Relaxed surfaces of MgCu4In (F-43m)

Miller indices refer to the conventional cell with roughly a = 7.0 Å. A slab's termination, or an adsorbate's site, needn't be the most stable one. Unless it was free, the lattice is the bulk crystal's, which may come from another functional.

A (100) slab with H added as an adsorbate (Cu24HIn6Mg6), relaxed in RPBE with the first 19 atoms held:
37
Lattice="7.1687 0 0 0 7.1687 0 0 0 25.0931" pbc="T T F"
Mg 0 0 6.313
Cu 4.578 0.729 6.936
Cu 6.442 2.593 6.934
Cu 0.727 4.576 6.934
Cu 2.591 6.44 6.936
In 2.053 2.046 7.265
In 5.116 5.122 7.265
Cu 4.495 2.683 8.557
Cu 2.674 4.486 8.557
Cu 6.272 0.913 8.749
Cu 0.897 6.255 8.749
Mg 3.584 0 9.491
Mg 0 3.584 9.493
Cu 0.926 0.89 10.442
Cu 2.7 2.668 10.357
Cu 4.469 4.501 10.357
Cu 6.243 6.279 10.442
In 5.345 1.792 11.297
In 1.823 5.377 11.297
Cu 2.72 0.925 12.215
Cu 0.946 2.728 12.168
Cu 6.222 4.44 12.168
Cu 4.449 6.244 12.215
Mg 3.584 3.584 13.036
Mg 0 0 13.091
Cu 6.339 2.599 13.896
Cu 0.83 4.57 13.896
Cu 4.547 0.864 14.029
Cu 2.622 6.304 14.029
In 2.006 1.657 15.022
In 5.162 5.512 15.022
Cu 4.569 2.837 15.614
Cu 2.599 4.332 15.614
Cu 6.425 0.969 15.784
Cu 0.743 6.2 15.784
Mg 0 3.584 16.315
H 0 0 16.906

A (100) slab with H added as an adsorbate (Cu24HIn6Mg6), relaxed in RPBE with the first 19 atoms held:
37
Lattice="7.1687 0 0 0 7.1687 0 0 0 25.0931" pbc="T T F"
Mg 0 0 6.313
Cu 4.578 0.729 6.936
Cu 6.442 2.593 6.934
Cu 0.727 4.576 6.934
Cu 2.591 6.44 6.936
In 2.053 2.046 7.265
In 5.116 5.122 7.265
Cu 4.495 2.683 8.557
Cu 2.674 4.486 8.557
Cu 6.272 0.913 8.749
Cu 0.897 6.255 8.749
Mg 3.584 0 9.491
Mg 0 3.584 9.493
Cu 0.926 0.89 10.442
Cu 2.7 2.668 10.357
Cu 4.469 4.501 10.357
Cu 6.243 6.279 10.442
In 5.345 1.792 11.297
In 1.823 5.377 11.297
Cu 0.945 2.711 12.141
Cu 6.256 4.482 12.141
Cu 2.699 0.918 12.221
Cu 4.47 6.237 12.231
Mg 7.158 0.017 13.14
Mg 3.607 3.567 13.139
Cu 6.268 2.663 13.809
Cu 0.88 4.482 13.874
Cu 4.5 0.903 14.011
Cu 2.662 6.263 14.013
In 2.041 1.561 15.231
In 5.137 5.611 15.227
Cu 2.615 4.306 15.649
Cu 0.719 6.193 15.652
Cu 6.416 1.021 15.769
Cu 4.611 2.826 15.774
Mg 0.014 3.592 16.321
H 5.796 2.2 16.903
